Relaxed structures from a DFT study of an adlayer of Cp on Hf/N-terminated HfN(100)

They can include metastable forms and reference structures, such as a clean host or a free molecule. Learned potentials proposed many of the starting structures, and made any amorphous part.

A slab (C5H5Hf60N60), relaxed in rev-vdW-DF2 with the first 60 atoms held:
130
Lattice="13.205 0 0 -6.2141 11.6514 0 0 0 25" pbc="T T F"
N 0.01 0 6
Hf 8.166 0.388 6
N 3.117 0.777 6
Hf 11.273 1.165 6
N 6.224 1.554 6
Hf 1.175 1.942 6
N 9.331 2.33 6
Hf 4.282 2.719 6
N -0.767 3.107 6
Hf 7.389 3.495 6
N 2.34 3.884 6
Hf 10.496 4.272 6
N 5.447 4.661 6
Hf 0.398 5.049 6
N 8.554 5.437 6
Hf 3.505 5.826 6
N -1.544 6.214 6
Hf 6.613 6.603 6
N 1.563 6.991 6
Hf -3.485 7.379 6
N 4.671 7.768 6
Hf -0.378 8.156 6
N 7.778 8.544 6
Hf 2.729 8.933 6
N -2.32 9.321 6
Hf 5.836 9.71 6
N 0.787 10.098 6
Hf -4.262 10.486 6
N 3.894 10.875 6
Hf -1.155 11.263 6
Hf 0.01 0 8.265
N 8.166 0.388 8.265
Hf 3.117 0.777 8.265
N 11.273 1.165 8.265
Hf 6.224 1.554 8.265
N 1.175 1.942 8.265
Hf 9.331 2.33 8.265
N 4.282 2.719 8.265
Hf -0.767 3.107 8.265
N 7.389 3.495 8.265
Hf 2.34 3.884 8.265
N 10.496 4.272 8.265
Hf 5.447 4.661 8.265
N 0.398 5.049 8.265
Hf 8.554 5.437 8.265
N 3.505 5.826 8.265
Hf -1.544 6.214 8.265
N 6.613 6.603 8.265
Hf 1.563 6.991 8.265
N -3.485 7.379 8.265
Hf 4.671 7.768 8.265
N -0.378 8.156 8.265
Hf 7.778 8.544 8.265
N 2.729 8.933 8.265
Hf -2.32 9.321 8.265
N 5.836 9.71 8.265
Hf 0.787 10.098 8.265
N -4.262 10.486 8.265
Hf 3.894 10.875 8.265
N -1.155 11.263 8.265
Hf 8.167 0.388 10.532
Hf 11.276 1.163 10.534
Hf 1.176 1.935 10.537
Hf 4.28 2.715 10.534
Hf 7.388 3.496 10.532
Hf 10.497 4.272 10.532
Hf 0.399 5.049 10.532
Hf 3.507 5.825 10.533
Hf 6.616 6.608 10.534
Hf -3.486 7.388 10.535
Hf -0.383 8.158 10.534
Hf 2.728 8.932 10.532
Hf 5.843 9.711 10.537
Hf -4.261 10.485 10.482
Hf -1.162 11.259 10.536
N 3.116 0.772 10.588
N 6.22 1.549 10.572
N 9.331 2.33 10.566
N -0.763 3.105 10.572
N 2.339 3.879 10.574
N 5.448 4.661 10.563
N 8.557 5.443 10.573
N -1.547 6.217 10.573
N 1.563 6.991 10.568
N 4.674 7.771 10.574
N 7.781 8.548 10.588
N -2.323 9.322 10.586
N 0.783 10.099 10.573
N 3.898 10.872 10.572
N -6.202 11.65 10.586
N -4.265 10.491 12.642
Hf 6.224 1.557 12.721
Hf 9.332 2.329 12.718
Hf -0.771 3.103 12.722
Hf 2.344 3.885 12.723
Hf 5.448 4.66 12.717
Hf 8.552 5.435 12.721
Hf -1.539 6.216 12.722
Hf 1.564 6.99 12.719
Hf 4.671 7.764 12.724
Hf 0.786 10.093 12.723
Hf 3.895 10.88 12.721
Hf 3.104 0.755 12.772
N 1.174 1.949 12.836
N -3.483 7.372 12.833
Hf 7.791 8.567 12.779
Hf -2.341 9.334 12.777
N 5.829 9.706 12.835
N -1.147 11.264 12.834
Hf -6.184 11.64 12.766
N 8.166 0.388 12.858
N 11.277 1.162 12.869
N 4.281 2.714 12.863
N 7.389 3.496 12.861
N 10.497 4.273 12.858
N 0.398 5.048 12.858
N 3.506 5.825 12.862
N 6.617 6.607 12.863
N -0.384 8.159 12.869
N 2.729 8.933 12.858
C -3.275 9.736 15.337
C -4.637 9.31 15.352
C -5.457 10.471 15.412
C -3.263 11.159 15.39
C -4.609 11.61 15.435
H 3.84 0.123 15.542
H 8.234 8.284 15.534
H -2.413 9.088 15.531
H 1.285 0.991 15.572
H 6.667 10.473 15.556

A slab (C5H5Hf60N60), relaxed in rev-vdW-DF2 with the first 60 atoms held:
130
Lattice="13.205 0 0 -6.2141 11.6514 0 0 0 25" pbc="T T F"
N 0.01 0 6
Hf 8.166 0.388 6
N 3.117 0.777 6
Hf 11.273 1.165 6
N 6.224 1.554 6
Hf 1.175 1.942 6
N 9.331 2.33 6
Hf 4.282 2.719 6
N -0.767 3.107 6
Hf 7.389 3.495 6
N 2.34 3.884 6
Hf 10.496 4.272 6
N 5.447 4.661 6
Hf 0.398 5.049 6
N 8.554 5.437 6
Hf 3.505 5.826 6
N -1.544 6.214 6
Hf 6.613 6.603 6
N 1.563 6.991 6
Hf -3.485 7.379 6
N 4.671 7.768 6
Hf -0.378 8.156 6
N 7.778 8.544 6
Hf 2.729 8.933 6
N -2.32 9.321 6
Hf 5.836 9.71 6
N 0.787 10.098 6
Hf -4.262 10.486 6
N 3.894 10.875 6
Hf -1.155 11.263 6
Hf 0.01 0 8.265
N 8.166 0.388 8.265
Hf 3.117 0.777 8.265
N 11.273 1.165 8.265
Hf 6.224 1.554 8.265
N 1.175 1.942 8.265
Hf 9.331 2.33 8.265
N 4.282 2.719 8.265
Hf -0.767 3.107 8.265
N 7.389 3.495 8.265
Hf 2.34 3.884 8.265
N 10.496 4.272 8.265
Hf 5.447 4.661 8.265
N 0.398 5.049 8.265
Hf 8.554 5.437 8.265
N 3.505 5.826 8.265
Hf -1.544 6.214 8.265
N 6.613 6.603 8.265
Hf 1.563 6.991 8.265
N -3.485 7.379 8.265
Hf 4.671 7.768 8.265
N -0.378 8.156 8.265
Hf 7.778 8.544 8.265
N 2.729 8.933 8.265
Hf -2.32 9.321 8.265
N 5.836 9.71 8.265
Hf 0.787 10.098 8.265
N -4.262 10.486 8.265
Hf 3.894 10.875 8.265
N -1.155 11.263 8.265
Hf 8.168 0.388 10.533
Hf 11.276 1.164 10.531
Hf 1.174 1.942 10.531
Hf 4.303 2.752 10.526
Hf 7.357 3.515 10.525
Hf 10.497 4.271 10.533
Hf 0.397 5.051 10.532
Hf 3.537 5.807 10.527
Hf 6.592 6.569 10.526
Hf -3.485 7.379 10.531
Hf -0.381 8.157 10.533
Hf 2.726 8.933 10.532
Hf 5.835 9.71 10.531
Hf -4.262 10.486 10.529
Hf -1.155 11.263 10.531
N 0.011 -0.001 10.557
N 3.125 0.79 10.578
N 6.226 1.555 10.576
N 9.321 2.336 10.578
N -0.766 3.106 10.56
N 2.341 3.886 10.575
N 5.447 4.661 10.634
N 8.554 5.436 10.576
N -1.546 6.215 10.561
N 1.573 6.985 10.578
N 4.669 7.766 10.575
N 7.769 8.531 10.578
N -2.322 9.322 10.556
N 0.785 10.099 10.561
N 3.896 10.874 10.56
Hf 0.003 0.005 12.713
Hf 3.106 0.757 12.718
Hf 6.222 1.57 12.72
Hf 9.349 2.32 12.715
Hf -0.766 3.11 12.717
Hf 2.347 3.886 12.714
Hf 8.538 5.431 12.72
Hf -1.546 6.212 12.718
Hf 1.546 7.001 12.716
Hf 4.672 7.76 12.715
Hf 7.79 8.563 12.718
Hf -2.312 9.317 12.713
Hf 0.788 10.101 12.718
Hf 3.892 10.873 12.717
N 4.282 2.72 12.768
N 7.392 3.494 12.765
N 3.506 5.825 12.784
N 6.612 6.602 12.766
N 8.164 0.396 12.864
N 11.271 1.167 12.865
N 1.184 1.945 12.859
N 10.489 4.271 12.863
N 0.404 5.049 12.863
N -3.495 7.376 12.857
N -0.377 8.155 12.866
N 2.731 8.927 12.863
N 5.837 9.7 12.859
N -4.262 10.486 12.859
N -1.156 11.273 12.857
Hf 5.45 4.659 13.312
H 6.385 2.558 15.536
C 5.938 3.551 15.486
C 6.654 4.791 15.479
H 7.738 4.9 15.533
H 3.742 3.127 15.617
C 4.551 3.855 15.585
C 4.41 5.26 15.64
C 5.697 5.842 15.573
H 5.924 6.906 15.606
H 3.468 5.804 15.677

A slab (C10H10Hf60N60), relaxed in rev-vdW-DF2 with the first 60 atoms held:
140
Lattice="13.205 0 0 -6.2141 11.6514 0 0 0 25" pbc="T T F"
N 0.01 0 6
Hf 8.166 0.388 6
N 3.117 0.777 6
Hf 11.273 1.165 6
N 6.224 1.554 6
Hf 1.175 1.942 6
N 9.331 2.33 6
Hf 4.282 2.719 6
N -0.767 3.107 6
Hf 7.389 3.495 6
N 2.34 3.884 6
Hf 10.496 4.272 6
N 5.447 4.661 6
Hf 0.398 5.049 6
N 8.554 5.437 6
Hf 3.505 5.826 6
N -1.544 6.214 6
Hf 6.613 6.603 6
N 1.563 6.991 6
Hf -3.485 7.379 6
N 4.671 7.768 6
Hf -0.378 8.156 6
N 7.778 8.544 6
Hf 2.729 8.933 6
N -2.32 9.321 6
Hf 5.836 9.71 6
N 0.787 10.098 6
Hf -4.262 10.486 6
N 3.894 10.875 6
Hf -1.155 11.263 6
Hf 0.01 0 8.265
N 8.166 0.388 8.265
Hf 3.117 0.777 8.265
N 11.273 1.165 8.265
Hf 6.224 1.554 8.265
N 1.175 1.942 8.265
Hf 9.331 2.33 8.265
N 4.282 2.719 8.265
Hf -0.767 3.107 8.265
N 7.389 3.495 8.265
Hf 2.34 3.884 8.265
N 10.496 4.272 8.265
Hf 5.447 4.661 8.265
N 0.398 5.049 8.265
Hf 8.554 5.437 8.265
N 3.505 5.826 8.265
Hf -1.544 6.214 8.265
N 6.613 6.603 8.265
Hf 1.563 6.991 8.265
N -3.485 7.379 8.265
Hf 4.671 7.768 8.265
N -0.378 8.156 8.265
Hf 7.778 8.544 8.265
N 2.729 8.933 8.265
Hf -2.32 9.321 8.265
N 5.836 9.71 8.265
Hf 0.787 10.098 8.265
N -4.262 10.486 8.265
Hf 3.894 10.875 8.265
N -1.155 11.263 8.265
Hf 8.168 0.391 10.533
Hf 11.277 1.169 10.539
Hf 1.171 1.938 10.539
Hf 4.28 2.716 10.533
Hf 7.394 3.5 10.537
Hf 10.496 4.275 10.483
Hf 0.391 5.047 10.535
Hf 3.507 5.825 10.531
Hf 6.621 6.606 10.537
Hf -3.486 7.379 10.537
Hf -0.387 8.153 10.537
Hf 2.727 8.933 10.531
Hf 5.843 9.711 10.534
Hf -4.262 10.483 10.483
Hf -1.16 11.258 10.537
N 0.011 -0.001 10.588
N 3.115 0.773 10.585
N 6.224 1.554 10.577
N 9.334 2.334 10.585
N -0.767 3.108 10.588
N 2.335 3.881 10.576
N 5.452 4.66 10.569
N 8.559 5.442 10.59
N -1.549 6.213 10.59
N 1.559 6.987 10.576
N 4.675 7.771 10.576
N 7.783 8.546 10.59
N -2.325 9.316 10.59
N 0.782 10.098 10.569
N 3.899 10.878 10.576
N 10.496 4.267 12.642
N -4.262 10.491 12.642
Hf 6.224 1.554 12.722
Hf 2.344 3.879 12.722
Hf 5.449 4.665 12.72
Hf 1.562 6.993 12.722
Hf 4.672 7.765 12.722
Hf 0.785 10.093 12.72
Hf 3.89 10.879 12.722
Hf 3.104 0.757 12.763
N 11.279 1.154 12.848
N 1.169 1.953 12.847
Hf 9.344 2.35 12.763
Hf -0.789 3.114 12.768
N 7.381 3.495 12.837
N 0.403 5.051 12.833
Hf 8.572 5.423 12.778
Hf -1.554 6.193 12.782
N -3.486 7.379 12.805
Hf 7.788 8.565 12.783
Hf -2.338 9.335 12.778
N 5.83 9.707 12.833
N -1.148 11.263 12.837
Hf -6.182 11.645 12.768
N 8.167 0.391 12.863
N 4.281 2.716 12.863
N 3.506 5.825 12.861
N 6.622 6.607 12.873
N -0.388 8.152 12.873
N 2.728 8.933 12.861
C 9.605 5.164 15.348
C -2.194 5.425 15.338
C -4.782 9.334 15.337
C -3.376 9.593 15.349
C 10.704 3.145 15.442
C 9.423 3.756 15.415
C -1.521 4.172 15.398
C -5.454 10.588 15.397
C -3.193 11.002 15.416
C -4.474 11.614 15.442
H 8.831 5.915 15.534
H -1.735 6.397 15.543
H 7.963 8.362 15.543
H -2.602 8.842 15.534
H 1.541 1.025 15.582
H 10.904 2.083 15.582
H 8.467 3.249 15.553
H -0.448 4.042 15.553
H 6.678 10.717 15.551
H -2.237 11.508 15.555

A slab (C10H10Hf60N60), relaxed in rev-vdW-DF2 with the first 60 atoms held:
140
Lattice="13.205 0 0 -6.2141 11.6514 0 0 0 25" pbc="T T F"
N 0.01 0 6
Hf 8.166 0.388 6
N 3.117 0.777 6
Hf 11.273 1.165 6
N 6.224 1.554 6
Hf 1.175 1.942 6
N 9.331 2.33 6
Hf 4.282 2.719 6
N -0.767 3.107 6
Hf 7.389 3.495 6
N 2.34 3.884 6
Hf 10.496 4.272 6
N 5.447 4.661 6
Hf 0.398 5.049 6
N 8.554 5.437 6
Hf 3.505 5.826 6
N -1.544 6.214 6
Hf 6.613 6.603 6
N 1.563 6.991 6
Hf -3.485 7.379 6
N 4.671 7.768 6
Hf -0.378 8.156 6
N 7.778 8.544 6
Hf 2.729 8.933 6
N -2.32 9.321 6
Hf 5.836 9.71 6
N 0.787 10.098 6
Hf -4.262 10.486 6
N 3.894 10.875 6
Hf -1.155 11.263 6
Hf 0.01 0 8.265
N 8.166 0.388 8.265
Hf 3.117 0.777 8.265
N 11.273 1.165 8.265
Hf 6.224 1.554 8.265
N 1.175 1.942 8.265
Hf 9.331 2.33 8.265
N 4.282 2.719 8.265
Hf -0.767 3.107 8.265
N 7.389 3.495 8.265
Hf 2.34 3.884 8.265
N 10.496 4.272 8.265
Hf 5.447 4.661 8.265
N 0.398 5.049 8.265
Hf 8.554 5.437 8.265
N 3.505 5.826 8.265
Hf -1.544 6.214 8.265
N 6.613 6.603 8.265
Hf 1.563 6.991 8.265
N -3.485 7.379 8.265
Hf 4.671 7.768 8.265
N -0.378 8.156 8.265
Hf 7.778 8.544 8.265
N 2.729 8.933 8.265
Hf -2.32 9.321 8.265
N 5.836 9.71 8.265
Hf 0.787 10.098 8.265
N -4.262 10.486 8.265
Hf 3.894 10.875 8.265
N -1.155 11.263 8.265
Hf 8.167 0.382 10.536
Hf 11.275 1.157 10.537
Hf 1.174 1.934 10.536
Hf 4.28 2.714 10.533
Hf 7.388 3.496 10.531
Hf 10.497 4.271 10.531
Hf 0.4 5.053 10.533
Hf 3.506 5.833 10.536
Hf 6.61 6.61 10.537
Hf -3.487 7.385 10.536
Hf -0.376 8.161 10.539
Hf 2.731 8.933 10.483
Hf 5.835 9.71 10.537
Hf -4.265 10.486 10.483
Hf -1.158 11.259 10.538
N 3.113 0.772 10.585
N 6.223 1.548 10.578
N 9.33 2.325 10.576
N -0.764 3.104 10.569
N 2.34 3.884 10.577
N 5.444 4.663 10.569
N 8.555 5.443 10.576
N -1.543 6.22 10.578
N 1.567 6.995 10.585
N 4.672 7.774 10.588
N 7.775 8.549 10.591
N -2.321 9.322 10.588
N 0.787 10.098 10.588
N 3.895 10.87 10.591
N -6.205 11.646 10.589
N 2.725 8.938 12.642
N -4.261 10.479 12.642
Hf 6.218 1.554 12.724
Hf 9.335 2.331 12.723
Hf -0.77 3.103 12.719
Hf 2.34 3.884 12.722
Hf 5.45 4.665 12.719
Hf 8.55 5.437 12.723
Hf -1.538 6.214 12.725
N 8.165 0.395 12.834
Hf 3.105 0.754 12.771
N 1.172 1.949 12.836
N 3.508 5.819 12.836
Hf 1.575 7.013 12.77
N -3.485 7.373 12.834
Hf 4.649 7.777 12.779
N -0.389 8.157 12.846
Hf 7.789 8.562 12.774
Hf -2.338 9.336 12.765
N 5.835 9.71 12.807
Hf 0.804 10.083 12.764
Hf 3.882 10.857 12.777
N -1.146 11.263 12.847
Hf -6.183 11.642 12.779
N 11.277 1.158 12.874
N 4.278 2.715 12.863
N 7.388 3.495 12.86
N 10.497 4.272 12.86
N 0.402 5.052 12.863
N 6.608 6.61 12.875
C 3.802 8.283 15.334
C -5.276 11.238 15.336
C 2.478 7.754 15.372
C 1.571 8.844 15.432
C -3.983 9.336 15.441
C 3.702 9.706 15.375
C 7.887 9.814 15.39
C 2.325 10.047 15.435
C -3.111 10.457 15.421
C -3.905 11.633 15.359
H 0.091 0.253 15.536
H 2.664 1.002 15.536
H 2.227 6.702 15.536
H 4.712 7.706 15.539
H 6.987 9.215 15.542
H 4.538 10.39 15.544
H -3.683 8.297 15.577
H 0.492 8.762 15.573
H -2.03 10.434 15.57
H 1.927 11.052 15.573

A slab (C10H10Hf60N60), relaxed in rev-vdW-DF2 with the first 60 atoms held:
140
Lattice="13.205 0 0 -6.2141 11.6514 0 0 0 25" pbc="T T F"
N 0.01 0 6
Hf 8.166 0.388 6
N 3.117 0.777 6
Hf 11.273 1.165 6
N 6.224 1.554 6
Hf 1.175 1.942 6
N 9.331 2.33 6
Hf 4.282 2.719 6
N -0.767 3.107 6
Hf 7.389 3.495 6
N 2.34 3.884 6
Hf 10.496 4.272 6
N 5.447 4.661 6
Hf 0.398 5.049 6
N 8.554 5.437 6
Hf 3.505 5.826 6
N -1.544 6.214 6
Hf 6.613 6.603 6
N 1.563 6.991 6
Hf -3.485 7.379 6
N 4.671 7.768 6
Hf -0.378 8.156 6
N 7.778 8.544 6
Hf 2.729 8.933 6
N -2.32 9.321 6
Hf 5.836 9.71 6
N 0.787 10.098 6
Hf -4.262 10.486 6
N 3.894 10.875 6
Hf -1.155 11.263 6
Hf 0.01 0 8.265
N 8.166 0.388 8.265
Hf 3.117 0.777 8.265
N 11.273 1.165 8.265
Hf 6.224 1.554 8.265
N 1.175 1.942 8.265
Hf 9.331 2.33 8.265
N 4.282 2.719 8.265
Hf -0.767 3.107 8.265
N 7.389 3.495 8.265
Hf 2.34 3.884 8.265
N 10.496 4.272 8.265
Hf 5.447 4.661 8.265
N 0.398 5.049 8.265
Hf 8.554 5.437 8.265
N 3.505 5.826 8.265
Hf -1.544 6.214 8.265
N 6.613 6.603 8.265
Hf 1.563 6.991 8.265
N -3.485 7.379 8.265
Hf 4.671 7.768 8.265
N -0.378 8.156 8.265
Hf 7.778 8.544 8.265
N 2.729 8.933 8.265
Hf -2.32 9.321 8.265
N 5.836 9.71 8.265
Hf 0.787 10.098 8.265
N -4.262 10.486 8.265
Hf 3.894 10.875 8.265
N -1.155 11.263 8.265
Hf 8.168 0.393 10.533
Hf 11.273 1.172 10.535
Hf 1.173 1.95 10.537
Hf 4.28 2.725 10.536
Hf 7.393 3.5 10.538
Hf 10.498 4.272 10.483
Hf 0.4 5.048 10.537
Hf 3.502 5.825 10.483
Hf 6.61 6.597 10.539
Hf -3.485 7.373 10.536
Hf -0.376 8.149 10.537
Hf 2.727 8.926 10.536
Hf 5.834 9.705 10.533
Hf -4.264 10.487 10.531
Hf -1.154 11.262 10.531
N 0.007 0.003 10.568
N 3.118 0.782 10.576
N 6.224 1.56 10.578
N 9.334 2.335 10.585
N -0.766 3.112 10.59
N 2.339 3.889 10.591
N 5.447 4.66 10.588
N 8.555 5.436 10.588
N -1.542 6.21 10.591
N 1.562 6.985 10.588
N 4.667 7.763 10.585
N 7.777 8.538 10.578
N -2.321 9.316 10.575
N 0.79 10.096 10.569
N 3.894 10.875 10.577
N 10.498 4.279 12.642
N 3.51 5.823 12.643
Hf 0.013 0.003 12.718
Hf 3.113 0.776 12.723
Hf 6.229 1.553 12.723
Hf 7.771 8.544 12.725
Hf -2.317 9.321 12.722
Hf 0.783 10.093 12.72
Hf 3.894 10.874 12.722
N 11.275 1.158 12.835
Hf 9.343 2.353 12.775
N 4.282 2.712 12.834
Hf -0.787 3.116 12.776
N 7.379 3.494 12.846
Hf 2.352 3.901 12.78
Hf 5.429 4.676 12.764
N 0.399 5.048 12.807
Hf 8.571 5.422 12.769
Hf -1.555 6.197 12.77
N 6.623 6.601 12.847
Hf 1.584 6.982 12.779
N -3.487 7.385 12.834
Hf 4.659 7.745 12.766
N 2.725 8.94 12.837
N 8.169 0.393 12.862
N 1.171 1.949 12.874
N -0.375 8.148 12.875
N 5.833 9.707 12.863
N -4.263 10.486 12.86
N -1.155 11.263 12.86
C 9.985 3.175 15.345
C 2.361 6.356 15.336
C -1.812 3.403 15.352
C 9.338 4.442 15.396
C -1.598 4.808 15.412
C 4.016 4.756 15.423
C 2.61 4.949 15.357
C -2.864 5.447 15.437
C 4.638 6.032 15.442
C 3.62 7.02 15.393
H 9.504 2.21 15.537
H -1.053 2.635 15.533
H 1.853 4.18 15.542
H 1.393 6.828 15.539
H 3.758 8.093 15.543
H 4.515 3.796 15.564
H 8.268 4.595 15.556
H -0.632 5.294 15.554
H 5.702 6.224 15.582
H -3.04 6.514 15.575

A slab (C10H10Hf60N60), relaxed in rev-vdW-DF2 with the first 60 atoms held:
140
Lattice="13.205 0 0 -6.2141 11.6514 0 0 0 25" pbc="T T F"
N 0.01 0 6
Hf 8.166 0.388 6
N 3.117 0.777 6
Hf 11.273 1.165 6
N 6.224 1.554 6
Hf 1.175 1.942 6
N 9.331 2.33 6
Hf 4.282 2.719 6
N -0.767 3.107 6
Hf 7.389 3.495 6
N 2.34 3.884 6
Hf 10.496 4.272 6
N 5.447 4.661 6
Hf 0.398 5.049 6
N 8.554 5.437 6
Hf 3.505 5.826 6
N -1.544 6.214 6
Hf 6.613 6.603 6
N 1.563 6.991 6
Hf -3.485 7.379 6
N 4.671 7.768 6
Hf -0.378 8.156 6
N 7.778 8.544 6
Hf 2.729 8.933 6
N -2.32 9.321 6
Hf 5.836 9.71 6
N 0.787 10.098 6
Hf -4.262 10.486 6
N 3.894 10.875 6
Hf -1.155 11.263 6
Hf 0.01 0 8.265
N 8.166 0.388 8.265
Hf 3.117 0.777 8.265
N 11.273 1.165 8.265
Hf 6.224 1.554 8.265
N 1.175 1.942 8.265
Hf 9.331 2.33 8.265
N 4.282 2.719 8.265
Hf -0.767 3.107 8.265
N 7.389 3.495 8.265
Hf 2.34 3.884 8.265
N 10.496 4.272 8.265
Hf 5.447 4.661 8.265
N 0.398 5.049 8.265
Hf 8.554 5.437 8.265
N 3.505 5.826 8.265
Hf -1.544 6.214 8.265
N 6.613 6.603 8.265
Hf 1.563 6.991 8.265
N -3.485 7.379 8.265
Hf 4.671 7.768 8.265
N -0.378 8.156 8.265
Hf 7.778 8.544 8.265
N 2.729 8.933 8.265
Hf -2.32 9.321 8.265
N 5.836 9.71 8.265
Hf 0.787 10.098 8.265
N -4.262 10.486 8.265
Hf 3.894 10.875 8.265
N -1.155 11.263 8.265
Hf 8.168 0.392 10.533
Hf 11.275 1.172 10.537
Hf 1.173 1.95 10.537
Hf 4.283 2.726 10.535
Hf 7.39 3.502 10.54
Hf 10.5 4.273 10.483
Hf 0.397 5.049 10.538
Hf 3.506 5.825 10.483
Hf 6.609 6.597 10.537
Hf -3.483 7.372 10.535
Hf -0.378 8.148 10.536
Hf 2.73 8.927 10.536
Hf 5.833 9.705 10.533
Hf -4.263 10.487 10.531
Hf -1.153 11.262 10.531
N 0.007 0.002 10.569
N 3.119 0.783 10.574
N 6.225 1.56 10.578
N 9.334 2.335 10.586
N -0.765 3.113 10.589
N 2.34 3.888 10.591
N 5.447 4.662 10.588
N 8.555 5.438 10.588
N -1.542 6.209 10.589
N 1.562 6.986 10.59
N 4.669 7.762 10.585
N 7.777 8.538 10.577
N -2.322 9.316 10.575
N 0.79 10.095 10.568
N 3.894 10.875 10.578
N 10.492 4.272 12.643
N 3.5 5.823 12.641
Hf 0.015 0.005 12.72
Hf 3.114 0.776 12.72
Hf 6.23 1.553 12.725
Hf 7.773 8.545 12.721
Hf -2.315 9.321 12.722
Hf 0.784 10.095 12.718
Hf 3.894 10.875 12.724
N 11.276 1.159 12.838
Hf 9.344 2.352 12.765
N 4.286 2.713 12.832
Hf -0.786 3.116 12.778
N 7.377 3.498 12.846
Hf 2.353 3.901 12.771
Hf 5.43 4.676 12.777
N 0.399 5.049 12.81
Hf 8.573 5.422 12.767
Hf -1.555 6.196 12.782
N 6.625 6.603 12.845
Hf 1.584 6.982 12.768
N -3.485 7.386 12.833
Hf 4.658 7.746 12.774
N 2.728 8.94 12.837
N 8.169 0.391 12.863
N 1.175 1.95 12.875
N -0.376 8.149 12.874
N 5.834 9.704 12.862
N -4.262 10.487 12.86
N -1.154 11.263 12.86
C -1.542 3.846 15.349
C -1.895 5.231 15.346
C 10.46 3.09 15.41
C 9.369 3.997 15.442
C 3.428 4.612 15.403
C 9.89 5.316 15.405
C 4.634 5.367 15.35
C 2.34 5.524 15.435
C 4.285 6.75 15.351
C 2.866 6.842 15.403
H -0.538 3.453 15.541
H 5.638 4.973 15.541
H -1.205 6.058 15.544
H 4.982 7.573 15.539
H 10.402 2.01 15.556
H 3.366 3.533 15.552
H 8.322 3.727 15.58
H 1.292 5.26 15.574
H 9.322 6.237 15.551
H 2.3 7.764 15.553

A slab (C15H15Hf60N60), relaxed in rev-vdW-DF2 with the first 60 atoms held:
150
Lattice="13.205 0 0 -6.2141 11.6514 0 0 0 25" pbc="T T F"
N 0.01 0 6
Hf 8.166 0.388 6
N 3.117 0.777 6
Hf 11.273 1.165 6
N 6.224 1.554 6
Hf 1.175 1.942 6
N 9.331 2.33 6
Hf 4.282 2.719 6
N -0.767 3.107 6
Hf 7.389 3.495 6
N 2.34 3.884 6
Hf 10.496 4.272 6
N 5.447 4.661 6
Hf 0.398 5.049 6
N 8.554 5.437 6
Hf 3.505 5.826 6
N -1.544 6.214 6
Hf 6.613 6.603 6
N 1.563 6.991 6
Hf -3.485 7.379 6
N 4.671 7.768 6
Hf -0.378 8.156 6
N 7.778 8.544 6
Hf 2.729 8.933 6
N -2.32 9.321 6
Hf 5.836 9.71 6
N 0.787 10.098 6
Hf -4.262 10.486 6
N 3.894 10.875 6
Hf -1.155 11.263 6
Hf 0.01 0 8.265
N 8.166 0.388 8.265
Hf 3.117 0.777 8.265
N 11.273 1.165 8.265
Hf 6.224 1.554 8.265
N 1.175 1.942 8.265
Hf 9.331 2.33 8.265
N 4.282 2.719 8.265
Hf -0.767 3.107 8.265
N 7.389 3.495 8.265
Hf 2.34 3.884 8.265
N 10.496 4.272 8.265
Hf 5.447 4.661 8.265
N 0.398 5.049 8.265
Hf 8.554 5.437 8.265
N 3.505 5.826 8.265
Hf -1.544 6.214 8.265
N 6.613 6.603 8.265
Hf 1.563 6.991 8.265
N -3.485 7.379 8.265
Hf 4.671 7.768 8.265
N -0.378 8.156 8.265
Hf 7.778 8.544 8.265
N 2.729 8.933 8.265
Hf -2.32 9.321 8.265
N 5.836 9.71 8.265
Hf 0.787 10.098 8.265
N -4.262 10.486 8.265
Hf 3.894 10.875 8.265
N -1.155 11.263 8.265
Hf 8.168 0.391 10.53
Hf 11.281 1.168 10.539
Hf 1.175 1.945 10.54
Hf 4.276 2.721 10.536
Hf 7.389 3.503 10.54
Hf 10.498 4.276 10.483
Hf 0.398 5.048 10.536
Hf 3.505 5.822 10.483
Hf 6.616 6.602 10.542
Hf -3.485 7.377 10.537
Hf -0.382 8.149 10.539
Hf 2.727 8.928 10.535
Hf 5.84 9.709 10.535
Hf -4.264 10.487 10.483
Hf -1.16 11.261 10.534
N 0.012 0.001 10.587
N 3.114 0.778 10.593
N 6.221 1.557 10.584
N 9.334 2.335 10.585
N -0.763 3.111 10.595
N 2.337 3.884 10.594
N 5.446 4.661 10.587
N 8.556 5.442 10.594
N -1.545 6.212 10.592
N 1.562 6.985 10.59
N 4.672 7.766 10.59
N 7.779 8.543 10.593
N -2.324 9.317 10.591
N 0.785 10.096 10.574
N 3.898 10.873 10.582
N 10.494 4.269 12.644
N 3.507 5.83 12.644
N -4.257 10.484 12.643
Hf 6.228 1.556 12.725
Hf 0.781 10.088 12.721
Hf 3.895 10.88 12.725
Hf 3.103 0.756 12.777
N 1.172 1.961 12.846
Hf 9.342 2.349 12.758
N 4.279 2.708 12.835
Hf -0.789 3.112 12.774
Hf 2.355 3.904 12.787
Hf 5.43 4.678 12.771
N 0.397 5.048 12.806
Hf 8.568 5.42 12.776
Hf -1.554 6.2 12.784
Hf 1.583 6.982 12.769
N -3.486 7.379 12.811
Hf 4.66 7.747 12.763
Hf 7.786 8.565 12.774
N 2.727 8.94 12.84
Hf -2.338 9.334 12.763
N 5.828 9.706 12.838
N -1.148 11.266 12.837
Hf -6.182 11.643 12.778
N 8.167 0.39 12.861
N 11.281 1.155 12.85
N 7.377 3.496 12.851
N 6.627 6.609 12.854
N -0.383 8.149 12.885
C 2.869 4.704 15.335
C -2.065 5.386 15.335
C -5.323 11.123 15.34
C 2.197 0.044 15.375
C 10.661 3.135 15.445
C 9.431 3.844 15.442
C -1.488 4.081 15.382
C 4.286 4.879 15.373
C 9.721 5.231 15.377
C 2.272 6 15.382
C 4.554 6.271 15.436
C 3.313 6.962 15.442
C -3.787 9.408 15.433
C -5.176 9.705 15.377
C -3.073 10.636 15.432
H 13.166 0.013 15.543
H 2.415 1.103 15.543
H -0.428 3.87 15.547
H 5.011 4.077 15.541
H 9.005 6.041 15.545
H 1.209 6.196 15.545
H -1.529 6.318 15.549
H 10.779 2.06 15.585
H 8.44 3.411 15.583
H 2.35 3.764 15.555
H 5.538 6.72 15.579
H 3.178 8.035 15.579
H -3.354 8.418 15.579
H 7.214 8.996 15.55
H -1.998 10.752 15.569
